Relaxed structures: amorphous SiO2/HfO2 with an oxide layer of 50% Nd and 50% Sm

Each slab has the added oxide between SiO2 below and HfO2 above. Learned potentials melted, quenched and relaxed it. DFT then relaxed only its middle, for up to 12 steps.

A slab (Hf24Nd4O108Si24Sm4), relaxed in r2SCAN:
164
Lattice="10.5 0 0 0 10.5 0 0 0 29" pbc="T T F"
O 7.371 4.934 5.089
O 4.651 5.591 5.061
O 1.428 1.684 5.336
O 9.384 2.866 5.331
O 2.756 3.813 5.297
O 6.246 7.569 5.276
O 9.777 0.232 5.601
Si 6.162 5.963 5.578
O 4.251 1.66 5.763
Si 10.389 1.69 5.904
O 6.855 2.518 5.941
Si 8.045 3.649 5.917
Si 3.29 5.213 5.88
O 2.093 6.323 5.892
O 6.211 10.37 5.902
Si 2.782 2.344 5.985
O 8.3 8.687 6.049
O 0.492 8.458 6.239
Si 6.706 8.83 6.222
Si 5.757 1.38 6.376
Si 9.676 9.382 6.484
Si 1.117 7.121 6.931
O 6.214 5.723 7.184
O 8.59 4.231 7.357
O 3.717 4.89 7.41
O 10.267 6.33 7.416
O 10.495 1.789 7.536
O 2.528 2.356 7.604
O 6.161 8.542 7.718
O 5.701 1.542 7.989
O 9.468 9.701 8.055
O 0.676 4.146 8.221
Si 9.78 4.975 8.182
Si 5.046 5.304 8.215
O 2.06 7.514 8.202
Si 1.121 2.605 8.378
O 3.876 9.221 8.731
Si 5.169 8.252 8.958
O 5.454 4.033 9.129
O 4.829 6.653 9.097
Si 2.362 8.808 9.119
O 1.277 10.043 9.067
Si 5.507 2.406 9.352
Si 10.15 9.934 9.492
O 9.443 5.333 9.709
O 1.486 2.315 9.919
O 9.112 0.528 10.12
O 6.915 2.169 10.131
O 4.183 1.93 10.171
O 5.74 8.561 10.436
O 2.361 8.144 10.578
O 10.254 8.772 10.622
Si 7.841 1.124 10.955
Si 2.758 2.244 10.96
Si 9.717 5.673 11.298
Si 1.003 8.113 11.467
O 6.776 0.084 11.594
O 2.981 3.662 11.717
O 0.557 6.57 11.683
O 8.452 6.49 11.773
Si 5.651 9.442 11.807
O 2.295 1.049 11.963
O 9.89 4.217 12.043
O 8.541 1.877 12.178
O 4.154 9.86 12.231
Nd 6.425 6.093 12.457
O 1.501 9.058 12.695
Si 8.897 3.263 12.917
Si 2.675 10.242 12.895
O 6.17 8.453 12.97
Si 3.254 4.134 13.292
O 7.581 4.153 13.268
O 4.457 5.23 13.45
O 3.69 2.746 14.04
O 1.88 4.603 14.005
O 9.493 2.789 14.363
O 2.673 0.066 14.453
O 7.022 6.62 14.637
Hf 6.974 8.786 14.848
O 8.81 9.219 14.984
O 6.594 0.286 15.18
Nd 1.709 2.421 15.399
Sm 8.412 4.865 15.371
Sm 8.861 0.839 15.599
Nd 5.168 2.108 15.639
Sm 5.026 6.07 15.737
O 3.37 7.495 15.698
Sm 1.659 6.083 15.815
O 6.541 4.056 16.146
O 10.471 4.535 16.218
O 3.293 4.439 16.296
O 3.296 1.467 16.605
O 6.041 8.324 16.585
O 0.299 0.355 16.652
Nd 3.066 9.596 16.792
O 1.154 7.987 17.446
O 8.257 0.313 17.77
O 8.553 2.961 17.769
O 8.442 5.523 17.838
O 1.452 2.918 17.9
O 5.135 5.518 17.948
O 5.096 2.935 17.988
O 8.635 8.309 17.982
O 1.607 5.43 18.082
Hf 10.383 9.43 18.103
O 5.056 10.495 18.074
Hf 3.249 3.962 18.232
Hf 10.256 4.176 18.217
Hf 6.819 9.373 18.16
Hf 6.821 4.136 18.251
O 1.879 10.232 18.761
O 3.402 7.842 19.194
Hf 1.391 1.495 19.421
Hf 5.175 1.473 19.41
Hf 8.528 1.531 19.412
Hf 8.579 6.842 19.418
Hf 1.58 6.954 19.359
Hf 4.968 6.687 19.53
O 6.62 7.875 19.49
O 3.278 2.233 19.663
O 6.837 2.651 19.706
O 10.202 2.681 19.698
O 10.377 7.95 19.733
O 10.116 0.147 19.823
O 6.828 0.101 19.936
O 3.374 5.225 19.923
O 6.819 5.358 19.931
O 10.177 5.416 19.856
O 1.516 1.215 21.559
O 5.011 1.214 21.553
O 8.52 1.217 21.551
O 1.517 6.464 21.555
O 5.014 6.465 21.555
O 8.517 6.467 21.552
O 1.515 3.942 21.749
O 5.012 3.943 21.744
O 8.513 3.945 21.745
O 1.517 9.19 21.747
O 8.516 9.197 21.747
O 5.013 9.193 21.751
Hf 3.263 5.062 22.04
Hf 6.763 5.062 22.038
Hf 10.264 5.061 22.038
Hf 3.264 10.311 22.044
Hf 6.764 10.31 22.038
Hf 10.268 10.313 22.04
Hf 1.514 2.477 23.14
Hf 5.012 2.476 23.134
Hf 8.514 2.475 23.133
Hf 1.514 7.726 23.138
Hf 5.014 7.725 23.139
Hf 8.515 7.729 23.135
O 3.265 1.188 23.513
O 6.765 1.187 23.504
O 10.264 1.187 23.51
O 3.264 6.437 23.51
O 6.766 6.437 23.507
O 10.265 6.438 23.507
O 3.264 3.629 23.566
O 6.761 3.626 23.56
O 10.262 3.628 23.564
O 3.263 8.878 23.571
O 6.765 8.878 23.564
O 10.265 8.88 23.564

A slab (Hf24Nd4O108Si24Sm4), relaxed in r2SCAN:
164
Lattice="10.5 0 0 0 10.5 0 0 0 30" pbc="T T F"
O 0.847 8.879 5.426
O 0.932 1.259 5.641
O 0.265 6.257 5.752
O 2.784 7.264 5.768
Si 1.23 7.497 6.196
O 1.045 3.868 6.346
Si 0.783 10.255 6.277
O 8.918 4.305 6.415
O 5.348 8.243 6.378
O 4.71 5.647 6.505
Si 4.135 7.156 6.625
Si 10.377 4.962 6.659
Si 1.398 2.364 6.77
O 9.794 10.191 6.873
O 8.168 1.87 6.996
O 2.973 2.084 7.072
O 4.761 0.127 7.162
O 6.418 3.913 7.193
O 2.071 10.156 7.295
Si 7.937 3.423 7.37
Si 5.804 9.42 7.446
O 7.31 9.97 7.378
Si 8.584 0.428 7.62
Si 3.33 0.616 7.701
Si 5.347 4.935 7.821
O 1.03 7.616 7.825
O 0.608 2.029 8.151
O 10.328 5.417 8.222
O 3.703 7.353 8.184
O 4.253 4.157 8.73
O 5.888 6.121 8.843
O 8.192 3.64 8.943
O 5.713 8.797 8.95
Si 0.256 6.779 8.99
O 9.165 0.664 9.142
Si 9.688 2.278 9.216
Si 4.938 7.411 9.24
O 3.46 0.611 9.309
O 9.413 7.449 9.598
O 1.29 6.42 10.166
Si 4.037 3.863 10.287
O 2.827 2.815 10.452
Si 2.84 1.229 10.639
O 9.937 2.732 10.735
O 4.616 7.457 10.832
O 5.449 3.369 10.925
O 1.338 0.711 10.954
O 3.453 5.152 11.032
Si 9.174 8.13 11.044
O 7.936 9.153 11.019
O 2.641 9.055 11.21
O 6.599 0.98 11.33
Si 1.971 5.697 11.434
O 0.028 8.915 11.368
Si 1.29 9.791 11.734
O 3.789 0.88 11.907
Si 6.291 2.448 11.954
Si 3.591 7.982 11.958
Si 7.659 10.418 12.008
O 9.043 0.772 12.195
Si 9.268 2.383 12.196
O 1.081 4.682 12.222
O 8.986 7.014 12.227
O 7.754 3.092 12.352
O 2.435 6.89 12.496
O 5.362 2.372 13.326
O 1.366 9.993 13.326
Si 3.992 1.393 13.417
O 4.178 8.384 13.385
O 7.189 9.939 13.433
O 10.164 2.674 13.495
Si 9.083 6.945 13.837
O 2.724 2.172 14.053
Nd 0.993 4.511 14.418
O 4.385 0.28 14.53
O 9.286 5.444 14.527
O 10.326 7.797 14.515
O 7.707 7.353 14.625
Sm 2.122 8.315 14.714
Sm 0.817 1.165 14.815
Sm 5.918 8.922 14.833
Nd 6.725 5.052 15.22
O 4.2 4.102 15.675
O 5.144 6.779 15.735
O 2.003 6.309 15.886
O 0.952 2.976 16.095
O 1.627 9.937 16.232
Nd 4.693 1.728 16.281
O 6.555 3.158 16.582
Hf 3.813 5.662 16.63
O 6.245 10.289 16.647
Nd 9.438 7.117 16.675
O 7.615 5.9 17.087
O 2.92 1.327 17.992
Sm 1.325 3.133 18.24
O 8.048 8.374 18.183
Hf 1.686 10.115 18.247
O 2.661 5.105 18.334
O 5.223 5.131 18.296
O 10.46 5.432 18.256
O 2.831 8.224 18.274
O 0.239 8.347 18.337
O 0.247 1.058 18.354
O 5.473 1.426 18.523
Hf 6.645 3.176 18.553
O 5.537 8.307 18.553
Hf 6.644 10.032 18.564
O 8.104 1.919 18.785
Hf 6.792 6.629 18.804
Hf 1.56 6.748 18.871
O 7.677 4.645 19.393
Hf 9.541 1.255 19.947
Hf 4.018 1.414 19.93
Hf 9.384 8.528 19.929
O 2.927 3.13 20.023
Hf 4.045 4.88 20.001
Hf 9.456 5.095 20.014
Hf 4.106 8.41 19.982
O 2.94 10.154 19.954
O 8.208 10.164 19.978
O 8.277 6.842 20.187
O 10.389 3.21 20.256
O 2.942 6.667 20.334
O 5.459 3.236 20.378
O 5.447 10.133 20.388
O 5.471 6.593 20.464
O 0.28 6.724 20.478
O 0.241 10.075 20.456
O 4.301 1.426 22.09
O 9.548 1.424 22.087
O 4.295 4.918 22.093
O 9.545 4.918 22.094
O 4.299 8.417 22.094
O 9.547 8.415 22.092
O 1.573 1.42 22.287
O 6.824 1.419 22.282
O 1.571 4.919 22.296
O 6.822 4.918 22.29
O 1.573 8.417 22.29
O 6.823 8.418 22.287
Hf 0.458 3.169 22.579
Hf 5.707 3.168 22.575
Hf 0.458 6.668 22.583
Hf 5.708 6.666 22.577
Hf 0.461 10.169 22.574
Hf 5.711 10.169 22.576
Hf 3.045 1.419 23.674
Hf 8.295 1.419 23.671
Hf 3.044 4.917 23.679
Hf 8.293 4.917 23.677
Hf 3.044 8.417 23.678
Hf 8.293 8.417 23.675
O 4.336 3.168 24.049
O 4.335 6.668 24.047
O 4.338 10.171 24.046
O 9.587 10.171 24.041
O 1.895 3.167 24.106
O 7.146 3.167 24.1
O 9.587 3.167 24.051
O 1.895 6.67 24.11
O 7.145 6.669 24.103
O 9.585 6.668 24.053
O 1.898 10.17 24.101
O 7.148 10.17 24.1
